Relaxed surfaces of Cu3K3S7W2 (P21)

Miller indices refer to the conventional cell with roughly a = 22.3 Å, b = 5.5 Å, c = 6.3 Å, beta = 93.5°. A slab's termination, or an adsorbate's site, needn't be the most stable one. Unless it was free, the lattice is the bulk crystal's, which may come from another functional.

A (100) slab (6 Cu, 6 K, 14 S and 4 W atoms), relaxed in r2SCAN with the first 12 atoms held:
30
Lattice="5.4558 0 0 0 6.3533 0 0 0 34.9545" pbc="T T F"
K 1.359 2.41 12.811
S 4.087 3.906 13.592
Cu 2.723 5.324 14.438
Cu 5.451 5.324 14.439
S 1.359 0.388 15.285
K 4.087 1.884 16.066
K 1.36 5.083 17.986
S 4.088 3.567 18.746
Cu 0 2.171 19.628
Cu 2.719 2.173 19.63
S 1.36 0.764 20.487
K 4.089 5.639 21.097
K 1.36 4.994 7.799
S 4.088 3.567 8.401
Cu 2.731 2.15 9.258
Cu 5.444 2.15 9.258
S 1.36 0.74 10.114
K 4.088 5.589 10.909
S 3.203 0.83 24.045
S 0.476 2.414 24.037
S 3.203 4 24.047
S 0.477 5.591 24.045
W 1.382 0.83 25.606
W 4.117 2.413 25.61
W 1.379 3.999 25.61
W 4.111 5.593 25.613
S 3.203 0.828 27.174
S 0.477 2.413 27.177
S 3.204 4.002 27.173
S 0.477 5.592 27.174
